Relaxed point defects in N6Mg8Zn (C2/m)

Each is one defect in a periodic cell, named by the atoms that it adds and removes. Nearby atoms may have rearranged, and its site needn't be the most stable one. Unless it was free, the lattice is the bulk crystal's, which may come from another functional.

One N vacancy (Mg40N29Zn5, charge +3), relaxed in r2SCAN:
74
Lattice="-5.1077 1.6318 -7.9581 1.5395 -6.5274 -7.92 -6.6473 -8.1592 -0.038" pbc="T T T"
N -4.682 -4.893 -14.045
Mg -8.973 -9.72 -13.658
Mg -2.586 -4.886 -13.619
Mg -4.512 -6.678 -13.159
Mg -7.029 -11.449 -12.885
Mg -6.92 -8.143 -12.84
N -9.19 -11.416 -12.069
N -9.176 -8.145 -12.013
N -2.566 -6.544 -12.039
N -6.176 -9.815 -11.833
N -6.13 -6.588 -11.715
Mg -8.256 -6.496 -11.037
Mg -1.782 -4.912 -10.99
Mg -8.436 -9.816 -10.939
Mg -4.156 -9.781 -10.655
Mg -10.766 -8.138 -10.619
Mg -4.181 -6.542 -10.584
Mg -4.163 -3.292 -10.614
Mg -6.273 -11.461 -10.227
Mg -6.341 -8.201 -10.192
Mg -6.344 -4.839 -10.121
N -4.255 -11.462 -9.529
N -4.467 -8.178 -9.35
N -4.329 -1.659 -9.404
N -4.443 -4.928 -9.347
N -0.893 -8.117 -9.093
N -0.867 -4.927 -9.117
N -7.41 -9.832 -9.043
N -7.486 -6.494 -9.04
N -7.426 -3.204 -9.016
Mg -2.79 -8.272 -8.311
Mg -2.765 -4.789 -8.315
Mg -2.74 -11.248 -8.174
Mg -9.484 -6.512 -8.207
Mg -2.72 -1.805 -8.153
Zn -5.366 -6.49 -8.064
Zn -4.782 -12.785 -8.001
Zn -5.315 -9.667 -7.991
Zn -5.283 -3.303 -8.008
Mg -0.258 -6.524 -7.928
Zn -4.786 -0.268 -7.925
Mg -7.516 -8.164 -7.759
Mg -7.339 -11.548 -7.74
Mg -7.523 -4.852 -7.717
Mg -7.365 -1.492 -7.71
N -9.498 -8.225 -6.935
N -9.499 -4.83 -6.911
N -2.67 -9.616 -6.77
N -2.637 -3.456 -6.775
N -5.689 -11.368 -6.614
N -5.825 -4.89 -6.568
N -5.729 -1.664 -6.567
N -5.862 -8.161 -6.545
Mg -3.888 -1.709 -5.693
Mg -4.013 -8.316 -5.615
Mg -3.991 -4.749 -5.625
Mg -6.118 -6.517 -5.383
Mg -6.179 -3.269 -5.354
Mg -6.18 -9.806 -5.333
Mg 0.597 -4.726 -5.236
Mg -8.543 -8.136 -5.042
Mg -1.354 -6.517 -4.877
Mg -1.839 -3.31 -4.859
N -3.977 -6.538 -4.284
N -4.075 -3.264 -4.104
N -7.683 -6.548 -3.949
N -1.084 -1.62 -3.893
N -0.984 -4.841 -3.751
Mg -3.295 -1.628 -3.061
Mg -3.33 -4.909 -2.985
Mg -5.678 -6.607 -2.758
Mg -1.23 -0.004 -2.415
Mg -1.192 -3.263 -2.211
N -6.115 -8.157 -1.338

One N vacancy (Mg40N29Zn5, charge -3), loosely relaxed in r2SCAN:
74
Lattice="-5.1077 1.6318 -7.9581 1.5395 -6.5274 -7.92 -6.6473 -8.1592 -0.038" pbc="T T T"
Mg -9.079 -13.166 -13.838
Mg -9.214 -9.789 -13.666
Mg -4.669 -6.592 -13.307
Mg -7.038 -11.448 -12.892
Mg -7.05 -8.2 -12.838
N -9.227 -11.454 -12.101
N -2.529 -6.556 -12.054
N -9.167 -8.197 -12.046
N -6.223 -9.838 -11.813
N -6.158 -6.604 -11.787
Mg -8.407 -9.833 -10.979
Mg -1.88 -4.924 -10.961
Mg -8.72 -6.482 -10.88
Mg -4.187 -6.568 -10.684
Mg -4.235 -3.286 -10.673
Mg -4.173 -9.746 -10.563
Mg -10.77 -8.257 -10.595
Mg -6.36 -11.434 -10.196
Mg -6.404 -8.105 -10.168
Mg -6.368 -4.985 -10.178
N -4.391 -4.928 -9.462
N -4.447 -8.133 -9.384
N -4.475 -11.357 -9.332
N -4.392 -1.703 -9.346
N -0.887 -4.887 -9.162
N -7.477 -9.81 -9.082
N -7.474 -6.548 -9.075
N -7.512 -3.273 -9.076
N -0.851 -8.202 -9.038
Mg -2.809 -11.464 -8.166
Mg -2.756 -8.115 -8.222
Mg -9.463 -6.61 -8.233
Mg -2.756 -4.902 -8.212
Mg -2.736 -1.676 -8.122
Zn -4.98 -6.499 -7.957
Zn -4.984 -13.217 -7.946
Zn -5.031 -9.698 -7.921
Zn -5.105 -3.294 -7.919
Zn -5.111 -0.135 -7.787
Mg -7.322 -11.495 -7.745
Mg -7.37 -8.18 -7.712
Mg -7.422 -4.931 -7.748
Mg -7.476 -1.661 -7.703
Mg -0.611 -6.529 -7.636
N -2.782 -6.52 -6.899
N -9.334 -4.93 -6.879
N -2.83 -9.792 -6.849
N -9.242 -8.226 -6.811
N -2.726 -3.297 -6.812
N -5.706 -8.098 -6.556
N -5.735 -4.886 -6.596
N -5.861 -1.792 -6.483
N -6.14 -11.221 -6.154
Mg -3.808 -8.052 -5.782
Mg -3.807 -4.838 -5.747
Mg -3.915 -1.722 -5.68
Mg -6.043 -6.477 -5.388
Mg 0.507 -4.977 -5.396
Mg -6.123 -3.359 -5.26
Mg -6.027 -9.536 -5.167
Mg -1.413 -3.171 -5.066
Mg -1.726 -6.522 -4.954
Mg -8.489 -8.118 -4.915
N -3.996 -6.432 -4.179
N -4.189 -3.238 -4.057
N -7.594 -6.469 -3.954
N -1.079 -4.844 -3.785
N -1.043 -1.543 -3.762
Mg -3.181 -4.82 -3.101
Mg -3.208 -1.63 -3.049
Mg -5.639 -6.315 -2.801
Mg -7.677 -8.094 -2.246
Mg -1.227 -3.257 -2.151
N -5.543 -8.057 -1.91

One N vacancy (Mg40N29Zn5, charge +1), loosely relaxed in r2SCAN:
74
Lattice="-5.1077 1.6318 -7.9581 1.5395 -6.5274 -7.92 -6.6473 -8.1592 -0.038" pbc="T T T"
Mg -8.928 -13.052 -13.678
Mg -8.971 -9.81 -13.708
Mg -4.533 -6.546 -13.194
Mg -4.529 -3.241 -13.199
Mg -6.859 -11.415 -12.907
Mg -6.929 -8.163 -12.891
N -9.211 -11.437 -12.067
N -9.203 -8.163 -12.059
N -2.57 -6.512 -12.023
N -6.116 -9.782 -11.835
N -6.148 -6.538 -11.806
Mg -8.449 -9.792 -10.977
Mg -8.378 -6.537 -10.999
Mg -1.756 -4.893 -10.947
Mg -4.151 -9.787 -10.62
Mg -4.161 -6.526 -10.587
Mg -4.158 -3.285 -10.597
Mg -6.317 -11.398 -10.193
Mg -6.333 -8.179 -10.185
Mg -6.342 -4.893 -10.169
N -4.382 -11.426 -9.413
N -4.411 -8.166 -9.377
N -4.422 -4.906 -9.362
N -4.393 -1.636 -9.41
N -7.469 -9.798 -9.098
N -7.48 -6.529 -9.083
N -7.464 -3.262 -9.085
N -0.81 -8.151 -9.043
N -0.806 -4.9 -9.042
Mg -2.766 -11.399 -8.177
Mg -2.77 -8.134 -8.166
Mg -9.447 -6.531 -8.205
Mg -2.768 -4.918 -8.166
Mg -2.773 -1.66 -8.179
Zn -5.064 -12.902 -8.038
Zn -5.082 -9.727 -7.968
Zn -5.153 -6.529 -7.982
Zn -5.097 -3.333 -7.966
Zn -5.067 -0.158 -8.045
Mg -7.44 -8.166 -7.753
Mg -7.425 -11.428 -7.746
Mg -0.734 -6.528 -7.674
Mg -7.442 -4.899 -7.746
Mg -7.432 -1.628 -7.748
N -9.4 -8.166 -6.863
N -9.4 -4.895 -6.863
N -2.747 -9.787 -6.83
N -2.724 -6.528 -6.815
N -2.739 -3.271 -6.828
N -5.767 -11.463 -6.569
N -5.782 -1.586 -6.565
N -5.81 -8.164 -6.538
N -5.813 -4.881 -6.53
Mg -3.87 -1.612 -5.751
Mg -3.889 -8.155 -5.74
Mg -3.886 -4.895 -5.744
Mg -6.045 -9.816 -5.327
Mg -6.049 -6.523 -5.314
Mg -6.041 -3.237 -5.323
Mg -8.399 -8.168 -4.981
Mg -1.818 -6.525 -4.914
Mg -1.837 -3.27 -4.92
N -4.09 -6.54 -4.088
N -4.078 -3.253 -4.103
N -7.67 -6.531 -3.898
N -1.015 -1.641 -3.867
N -1.025 -4.893 -3.849
Mg -3.342 -4.899 -3.01
Mg -3.318 -1.627 -3.022
Mg -5.717 -9.773 -2.706
Mg -5.706 -6.555 -2.693
Mg -1.221 -3.293 -2.237
Mg -1.26 -0.004 -2.188
N -6.028 -8.165 -1.371

One N vacancy (Mg40N29Zn5, charge -1), loosely relaxed in r2SCAN:
74
Lattice="-5.1077 1.6318 -7.9581 1.5395 -6.5274 -7.92 -6.6473 -8.1592 -0.038" pbc="T T T"
N -3.997 -4.905 -14.612
Mg -8.842 -13.056 -13.662
Mg -8.966 -9.932 -13.663
Mg -4.559 -6.414 -13.277
Mg -4.561 -3.39 -13.287
Mg -6.543 -11.359 -13.054
Mg -7.021 -8.065 -12.849
N -9.266 -11.434 -12.05
N -9.204 -8.202 -12.043
N -2.612 -6.511 -12.02
N -6.202 -9.707 -11.781
N -6.097 -6.51 -11.788
Mg -8.356 -9.837 -11.012
Mg -1.734 -4.904 -11.013
Mg -8.594 -6.511 -10.927
Mg -4.144 -9.795 -10.57
Mg -10.794 -8.198 -10.621
Mg -4.172 -6.529 -10.625
Mg -4.197 -3.247 -10.625
Mg -6.345 -11.453 -10.186
Mg -6.337 -8.112 -10.211
Mg -6.333 -4.953 -10.23
N -4.403 -11.436 -9.4
N -4.451 -8.19 -9.379
N -4.455 -4.863 -9.395
N -4.432 -1.628 -9.345
N -7.447 -9.853 -9.057
N -0.874 -8.135 -9.059
N -7.511 -6.538 -9.119
N -0.86 -4.922 -9.097
N -7.465 -3.215 -9.063
Mg -2.774 -11.386 -8.165
Mg -2.798 -8.171 -8.176
Mg -9.434 -6.533 -8.221
Mg -2.802 -4.875 -8.209
Mg -2.765 -1.694 -8.16
Zn -5.243 -9.877 -7.996
Zn -5.25 -3.209 -8.003
Zn -4.929 -13.069 -7.93
Zn -4.753 -6.525 -7.93
Zn -4.953 -0.049 -7.859
Mg -7.415 -8.167 -7.786
Mg -7.42 -4.907 -7.798
Mg -7.421 -11.523 -7.714
Mg -0.639 -6.534 -7.696
Mg -7.442 -1.553 -7.694
N -9.372 -8.191 -6.891
N -9.371 -4.883 -6.888
N -2.79 -9.76 -6.809
N -2.766 -3.317 -6.806
N -5.754 -11.524 -6.568
N -5.767 -1.545 -6.55
N -6.153 -8.357 -6.254
N -6.147 -4.68 -6.274
Mg -4.129 -8.343 -5.741
Mg -4.123 -4.705 -5.73
Mg -3.862 -1.498 -5.699
Mg -5.994 -6.518 -5.445
Mg -6.103 -10.053 -5.228
Mg -6.119 -3 -5.213
Mg -8.08 -8.22 -5.127
Mg -1.908 -6.547 -4.946
Mg -1.888 -3.334 -4.901
N -4.05 -6.496 -4.205
N -4.101 -3.226 -4.074
N -7.649 -6.514 -3.933
N -1.054 -4.916 -3.821
N -1.071 -1.717 -3.818
Mg -3.27 -1.575 -3.052
Mg -3.267 -4.885 -3.036
Mg -5.722 -6.465 -2.803
Mg -1.17 0.021 -2.254
Mg -1.256 -3.219 -2.184
N -5.809 -8.113 -1.64

One N vacancy (Mg40N29Zn5, charge +2, atomic moments summing to 0.4 μB), relaxed in r2SCAN:
74
Lattice="-5.1077 1.6318 -7.9581 1.5395 -6.5274 -7.92 -6.6473 -8.1592 -0.038" pbc="T T T"
N -4.604 -4.895 -14.075
Mg -8.968 -9.693 -13.682
Mg -2.543 -4.885 -13.633
Mg -4.477 -6.676 -13.164
Mg -7.024 -11.438 -12.886
Mg -6.917 -8.136 -12.853
N -9.184 -11.409 -12.061
N -9.172 -8.135 -12.035
N -2.556 -6.547 -12.027
N -6.167 -9.804 -11.838
N -6.127 -6.569 -11.742
Mg -8.435 -9.795 -10.952
Mg -8.291 -6.486 -11.036
Mg -1.776 -4.905 -10.973
Mg -4.158 -9.791 -10.647
Mg -4.168 -6.531 -10.577
Mg -4.15 -3.286 -10.601
Mg -6.305 -11.45 -10.212
Mg -6.334 -8.18 -10.191
Mg -6.334 -4.857 -10.152
N -4.323 -11.439 -9.475
N -4.441 -8.179 -9.371
N -4.334 -1.639 -9.422
N -4.438 -4.91 -9.348
N -7.418 -9.821 -9.055
N -0.874 -8.139 -9.095
N -7.489 -6.505 -9.058
N -0.866 -4.914 -9.098
N -7.435 -3.223 -9.041
Mg -2.751 -11.269 -8.187
Mg -2.787 -8.183 -8.239
Mg -9.479 -6.516 -8.218
Mg -2.773 -4.876 -8.233
Mg -2.73 -1.783 -8.175
Zn -4.832 -12.819 -7.972
Zn -5.27 -9.696 -8.013
Zn -5.304 -6.504 -8.025
Zn -5.253 -3.328 -8
Mg -0.373 -6.529 -7.882
Zn -4.817 -0.234 -7.94
Mg -7.501 -8.164 -7.759
Mg -7.366 -11.526 -7.738
Mg -7.511 -4.867 -7.732
Mg -7.379 -1.523 -7.728
N -9.493 -8.212 -6.931
N -9.497 -4.844 -6.914
N -2.679 -9.663 -6.783
N -2.665 -3.397 -6.783
N -5.714 -11.374 -6.595
N -5.846 -8.154 -6.556
N -5.837 -4.901 -6.554
N -5.733 -1.672 -6.577
Mg -3.871 -1.743 -5.729
Mg -3.982 -8.257 -5.638
Mg -3.975 -4.81 -5.633
Mg -6.157 -9.789 -5.345
Mg -6.123 -6.526 -5.346
Mg -6.157 -3.276 -5.348
Mg 0.627 -4.738 -5.223
Mg -8.559 -8.148 -5.019
Mg -1.339 -6.522 -4.963
Mg -1.823 -3.306 -4.88
N -4.084 -6.539 -4.195
N -4.078 -3.278 -4.108
N -7.716 -6.545 -3.938
N -1.064 -1.622 -3.897
N -0.992 -4.857 -3.781
Mg -3.311 -4.92 -3.007
Mg -3.321 -1.644 -3.044
Mg -5.666 -9.758 -2.685
Mg -5.691 -6.58 -2.722
Mg -1.237 -0.013 -2.374
Mg -1.192 -3.258 -2.219
N -6.09 -8.158 -1.358

One N vacancy (Mg40N29Zn5, charge -2, atomic moments summing to 0.6 μB), loosely relaxed in r2SCAN:
74
Lattice="-5.1077 1.6318 -7.9581 1.5395 -6.5274 -7.92 -6.6473 -8.1592 -0.038" pbc="T T T"
Mg -9.036 -13.142 -13.806
Mg -9.196 -9.824 -13.68
Mg -4.663 -6.566 -13.271
Mg -7.01 -11.428 -12.895
Mg -7.061 -8.185 -12.833
N -9.22 -11.456 -12.084
N -9.18 -8.193 -12.058
N -2.517 -6.543 -12.048
N -6.207 -9.822 -11.814
N -6.159 -6.599 -11.774
Mg -8.404 -9.819 -10.986
Mg -1.819 -4.919 -10.962
Mg -8.717 -6.483 -10.879
Mg -4.165 -6.552 -10.664
Mg -4.175 -9.754 -10.567
Mg -10.785 -8.249 -10.629
Mg -4.216 -3.282 -10.645
Mg -6.361 -11.419 -10.184
Mg -6.387 -8.092 -10.177
Mg -6.367 -4.979 -10.188
N -4.429 -8.132 -9.382
N -4.4 -4.917 -9.432
N -4.485 -11.375 -9.315
N -4.405 -1.675 -9.342
N -7.481 -9.808 -9.087
N -7.481 -6.54 -9.072
N -0.852 -4.9 -9.123
N -7.513 -3.258 -9.068
N -0.809 -8.181 -9.029
Mg -2.806 -11.442 -8.166
Mg -2.742 -8.109 -8.215
Mg -9.45 -6.601 -8.234
Mg -2.752 -4.898 -8.2
Mg -2.742 -1.681 -8.134
Zn -4.935 -13.251 -8.035
Zn -4.98 -6.494 -7.954
Zn -5.005 -9.673 -7.939
Zn -5.106 -3.317 -7.935
Mg -7.435 -4.918 -7.752
Zn -5.098 -0.179 -7.839
Mg -7.327 -11.477 -7.749
Mg -7.387 -8.177 -7.732
Mg -7.467 -1.651 -7.701
Mg -0.635 -6.521 -7.635
N -2.821 -9.779 -6.851
N -2.797 -6.516 -6.892
N -9.374 -4.916 -6.877
N -9.3 -8.208 -6.837
N -2.725 -3.292 -6.81
N -5.739 -8.118 -6.553
N -5.766 -4.863 -6.58
N -5.825 -1.72 -6.503
N -6.118 -11.321 -6.171
Mg -3.834 -8.064 -5.775
Mg -3.833 -4.832 -5.736
Mg -3.893 -1.711 -5.681
Mg -6.06 -6.478 -5.389
Mg 0.508 -5.031 -5.335
Mg -6.111 -3.305 -5.267
Mg -6.028 -9.605 -5.207
Mg -1.424 -3.212 -5.065
Mg -8.48 -8.131 -4.933
Mg -1.758 -6.537 -4.946
N -4.019 -6.438 -4.173
N -4.185 -3.235 -4.056
N -7.626 -6.476 -3.947
N -1.082 -4.865 -3.773
N -1.038 -1.562 -3.791
Mg -3.195 -4.83 -3.092
Mg -3.211 -1.632 -3.05
Mg -5.659 -6.328 -2.809
Mg -7.703 -8.116 -2.241
Mg -1.231 -3.274 -2.162
N -5.578 -8.064 -1.877

One Mg vacancy (Mg39N30Zn5, charge -2), relaxed in r2SCAN:
74
Lattice="-5.1077 1.6318 -7.9581 1.5395 -6.5274 -7.92 -6.6473 -8.1592 -0.038" pbc="T T T"
N -7.991 -11.305 -14.729
N -4.007 -5.002 -14.739
Mg -10.022 -11.59 -13.67
Mg -9.002 -9.288 -13.59
Mg -4.019 -6.387 -13.184
Mg -6.388 -7.997 -13.056
Mg -7.177 -11.399 -12.87
N -9.342 -8.028 -11.93
N -5.759 -6.435 -11.868
N -9.068 -11.287 -11.841
N -6.182 -9.72 -11.832
N -2.416 -6.591 -11.831
Mg -8.363 -9.599 -10.977
Mg -1.813 -4.868 -10.925
Mg -4.217 -3.228 -10.769
Mg -4.218 -9.747 -10.595
Mg -4.05 -6.544 -10.576
Mg -8.923 -6.42 -10.628
Mg -6.317 -7.954 -10.326
Mg -6.301 -4.976 -10.256
Mg -6.457 -11.302 -10.248
N -4.446 -8.136 -9.357
N -4.3 -4.866 -9.436
N -4.595 -11.352 -9.342
N -4.523 -1.712 -9.297
N -7.472 -9.806 -9.063
N -0.857 -8.253 -9.066
N -7.349 -6.516 -9.146
N -7.615 -3.296 -9.061
N -0.726 -4.937 -9.047
Zn -5.318 -13.135 -8.398
Mg -2.78 -1.821 -8.19
Mg -2.954 -11.384 -8.123
Zn -5.345 -9.592 -8.09
Mg -2.817 -8.152 -8.106
Zn -5.326 -6.551 -8.057
Mg -2.711 -4.974 -8.127
Zn -5.169 -3.509 -8.097
Mg -7.601 -8.116 -7.814
Mg -0.675 -6.658 -7.756
Mg -7.632 -4.946 -7.792
Mg -7.468 -1.708 -7.752
Zn -5.139 -0.394 -7.794
Mg -7.31 -11.466 -7.699
Mg -10.112 -6.591 -7.62
N -9.457 -8.412 -6.91
N -2.614 -3.396 -6.777
N -2.67 -9.711 -6.737
N -2.548 -6.554 -6.747
N -5.791 -4.912 -6.662
N -5.81 -8.114 -6.616
N -5.927 -1.647 -6.345
N -5.906 -11.4 -6.217
Mg -3.797 -4.971 -5.71
Mg -3.805 -1.972 -5.727
Mg -3.798 -8.032 -5.579
Mg -6.151 -6.506 -5.41
Mg -6.067 -3.403 -5.293
Mg -6.13 -9.58 -5.245
Mg -8.774 -8.063 -5.006
Mg -1.406 -6.484 -4.991
Mg -1.204 -3.418 -5.046
N -4.218 -6.477 -4.118
N -4.239 -3.326 -4.077
N -7.727 -6.474 -3.98
N -1.077 -1.629 -3.855
N -1.144 -4.934 -3.687
Mg -3.276 -4.926 -3.085
Mg -3.25 -1.757 -3.053
Mg -5.835 -6.335 -2.84
Mg -5.816 -9.857 -2.613
Mg -1.216 -0.038 -2.378
Mg -1.312 -3.36 -2.189
N -5.803 -8.027 -1.67

One Zn vacancy (Mg40N30Zn4, charge -2), loosely relaxed in r2SCAN:
74
Lattice="-5.1077 1.6318 -7.9581 1.5395 -6.5274 -7.92 -6.6473 -8.1592 -0.038" pbc="T T T"
N -4.396 -5.035 -14.303
Mg -9.056 -13.085 -13.69
Mg -9.029 -9.751 -13.712
Mg -4.47 -6.682 -13.176
Mg -6.968 -11.416 -12.875
Mg -6.99 -8.143 -12.854
N -9.154 -11.442 -12.085
N -9.175 -8.178 -12.053
N -2.534 -6.542 -11.995
N -6.142 -9.777 -11.848
N -6.087 -6.572 -11.799
Mg -8.417 -9.818 -10.974
Mg -1.705 -4.907 -10.964
Mg -8.643 -6.53 -10.892
Mg -4.204 -9.639 -10.669
Mg -10.832 -8.293 -10.668
Mg -4.158 -3.346 -10.697
Mg -4.143 -6.51 -10.565
Mg -6.264 -11.394 -10.191
Mg -6.383 -8.067 -10.163
Mg -6.404 -4.905 -10.226
N -4.275 -11.286 -9.543
N -4.465 -4.904 -9.373
N -4.384 -1.747 -9.439
N -4.463 -8.114 -9.325
N -7.45 -9.777 -9.097
N -0.814 -8.167 -9.053
N -7.531 -6.515 -9.091
N -0.886 -4.895 -9.092
N -7.514 -3.277 -9.128
Mg -2.78 -8.145 -8.158
Mg -9.5 -6.48 -8.17
Mg -2.799 -4.891 -8.186
Mg -2.779 -1.648 -8.189
Mg -2.843 -11.48 -8.145
Zn -5.082 -9.878 -7.999
Zn -5.08 -3.273 -8.011
Zn -5.133 -6.517 -7.912
Zn -5.14 0.089 -7.926
Mg -7.363 -11.468 -7.786
Mg -7.434 -1.649 -7.759
Mg -7.435 -8.142 -7.729
Mg -0.726 -6.471 -7.738
Mg -7.418 -4.899 -7.738
N -9.407 -8.173 -6.859
N -2.75 -9.787 -6.827
N -2.7 -6.513 -6.794
N -9.327 -4.893 -6.825
N -2.684 -3.278 -6.828
N -5.75 -4.891 -6.55
N -5.75 -1.685 -6.596
N -5.829 -8.043 -6.48
N -5.877 -11.273 -6.446
Mg -3.832 -1.722 -5.757
Mg -3.876 -8.026 -5.711
Mg -3.812 -4.889 -5.694
Mg 0.677 -4.874 -5.418
Mg -6.069 -3.286 -5.355
Mg -6.03 -9.661 -5.293
Mg -6.054 -6.446 -5.224
Mg -8.442 -8.135 -4.984
Mg -1.488 -6.558 -5.036
Mg -1.579 -3.265 -5.022
N -4.121 -3.218 -4.122
N -4.204 -6.524 -4.039
N -7.704 -6.513 -3.872
N -0.899 -4.901 -3.924
N -1.037 -1.615 -3.866
Mg -3.221 -1.644 -3.066
Mg -3.628 -4.865 -2.921
Mg -5.781 -6.55 -2.548
Mg -1.228 -3.402 -2.25
Mg -1.185 -0.039 -2.206
N -5.871 -8.308 -1.56

One interstitial N atom (Mg40N31Zn5, charge +1, atomic moments summing to 1.4 μB), loosely relaxed in r2SCAN:
76
Lattice="-5.1077 1.6318 -7.9581 1.5395 -6.5274 -7.92 -6.6473 -8.1592 -0.038" pbc="T T T"
N -4.247 -4.937 -14.478
Mg -9.017 -13.149 -13.738
Mg -9.092 -9.868 -13.722
Mg -4.527 -6.603 -13.262
Mg -4.444 -3.401 -13.137
Mg -6.983 -11.462 -12.91
Mg -7.027 -8.177 -12.905
N -9.123 -8.143 -12.058
N -9.209 -11.443 -12.046
N -2.614 -6.531 -12.042
N -6.237 -9.834 -11.845
N -6.161 -6.555 -11.845
Mg -8.361 -9.809 -11.02
Mg -8.332 -6.496 -11.007
Mg -1.886 -4.93 -10.927
Mg -4.304 -9.923 -10.667
Mg -10.626 -8.131 -10.557
Mg -4.263 -6.479 -10.648
Mg -4.156 -3.221 -10.555
Mg -6.41 -11.514 -10.217
Mg -6.314 -8.176 -10.206
Mg -6.366 -4.784 -10.149
N -4.288 -8.207 -9.557
N -4.446 -4.884 -9.366
N -4.45 -1.594 -9.378
N -4.568 -11.458 -9.293
N -7.492 -9.763 -9.116
N -0.815 -8.134 -9.08
N -7.414 -6.491 -9.064
N -0.885 -4.897 -9.082
N -7.589 -3.23 -9.135
Mg -2.857 -11.386 -8.215
Mg -2.79 -8.066 -8.183
Mg -9.394 -6.556 -8.213
Mg -2.798 -4.904 -8.158
Mg -2.788 -1.616 -8.16
Zn -4.956 -9.609 -8.057
Zn -5.316 -6.373 -7.999
Zn -5.182 -0.06 -7.994
Zn -4.978 -13.17 -7.947
Zn -5.011 -3.233 -7.863
Mg -7.342 -11.402 -7.838
Mg -7.478 -1.63 -7.754
Mg -7.401 -8.186 -7.744
Mg -0.774 -6.488 -7.686
Mg -7.498 -4.813 -7.748
N -2.833 -9.764 -6.88
N -9.336 -8.155 -6.856
N -9.491 -4.889 -6.902
N -2.804 -3.273 -6.869
N -2.673 -6.495 -6.793
N -5.696 -8.114 -6.642
N -5.803 -1.675 -6.579
N -5.874 -4.904 -6.54
N -6.094 -11.457 -6.244
Mg -3.816 -8.004 -5.779
Mg -3.943 -4.864 -5.713
Mg -3.859 -1.783 -5.659
Mg -5.8 -9.687 -5.367
Mg -6.091 -6.545 -5.321
Mg -1.459 -3.474 -5.275
Mg -6.146 -3.277 -5.316
Mg -8.596 -8.105 -4.965
Mg -1.758 -6.521 -4.923
N -4.092 -6.529 -4.107
N -4.33 -3.337 -4.124
N -1.747 -1.869 -4.001
N -7.208 -9.519 -3.852
N -7.7 -6.571 -3.907
N -1.021 -4.911 -3.822
Mg -3.328 -4.848 -3.109
Mg -3.671 -1.707 -2.931
Mg -5.676 -6.526 -2.683
Mg -1.294 -3.309 -2.189
Mg -1.246 0.076 -2.138
N -5.928 -8.142 -1.449

One interstitial N atom (Mg40N31Zn5, charge +3), loosely relaxed in r2SCAN:
76
Lattice="-5.1077 1.6318 -7.9581 1.5395 -6.5274 -7.92 -6.6473 -8.1592 -0.038" pbc="T T T"
N -4.281 -4.849 -14.445
Mg -9.06 -9.741 -13.598
Mg -9.135 -12.835 -13.541
Mg -4.588 -6.484 -13.291
Mg -6.858 -11.453 -12.924
Mg -6.885 -8.162 -12.926
N -9.156 -8.172 -12.062
N -2.488 -6.48 -12.101
N -9.247 -11.385 -12.038
N -6.114 -9.812 -11.873
N -6.124 -6.53 -11.822
Mg -8.328 -9.79 -11.072
Mg -8.401 -6.595 -10.959
Mg -1.795 -4.817 -10.904
Mg -4.116 -9.844 -10.668
Mg -4.163 -6.454 -10.657
Mg -4.232 -3.232 -10.646
Mg -6.267 -11.411 -10.255
Mg -6.214 -8.188 -10.281
Mg -6.349 -4.945 -10.173
N -4.232 -8.151 -9.54
N -4.349 -11.444 -9.403
N -4.438 -4.855 -9.36
N -4.533 -1.618 -9.403
N -7.479 -9.791 -9.217
N -7.496 -6.573 -9.085
N -0.814 -8.11 -8.974
N -0.896 -4.846 -9.037
N -7.443 -3.291 -9.011
Mg -2.822 -1.613 -8.499
Mg -9.437 -6.558 -8.246
Mg -2.815 -4.862 -8.19
Mg -2.771 -11.514 -8.118
Mg -2.8 -8.071 -8.118
Zn -5.391 -3.209 -8.119
Zn -5.369 0.009 -8.113
Zn -5.05 -13.092 -7.9
Mg -7.247 -11.358 -7.872
Zn -4.816 -9.831 -7.896
Mg -7.223 -8.224 -7.886
Zn -5.038 -6.459 -7.88
Mg -0.811 -6.425 -7.657
Mg -7.425 -4.998 -7.721
Mg -7.517 -1.618 -7.729
N -2.796 -9.797 -6.849
N -9.091 -8.609 -6.8
N -2.762 -6.383 -6.787
N -9.387 -5.051 -6.843
N -2.467 -2.794 -6.762
N -5.741 -11.437 -6.586
N -5.696 -8.162 -6.618
N -5.825 -4.96 -6.493
N -5.868 -1.627 -6.541
N -1.78 -1.629 -6.517
Mg -3.929 -8.247 -5.628
Mg -4.052 -1.619 -5.646
Mg -6.277 -9.793 -5.482
Mg -4.025 -5.112 -5.547
Mg -6.113 -3.297 -5.381
Mg -6.149 -6.637 -5.314
Mg 0.458 -4.825 -5.298
Mg -1.832 -6.528 -4.892
Mg -8.548 -8.146 -4.776
Mg -1.903 -3.272 -4.758
N -4.013 -3.293 -4.172
N -4.079 -6.582 -4.04
N -7.68 -6.538 -3.852
N -1.08 -4.898 -3.823
N -1.057 -1.627 -3.793
Mg -3.322 -4.95 -2.936
Mg -3.453 -1.604 -2.904
Mg -5.74 -9.802 -2.79
Mg -5.686 -6.585 -2.665
Mg -1.291 -3.22 -2.219
Mg -1.251 0.029 -2.166
N -5.976 -8.219 -1.424
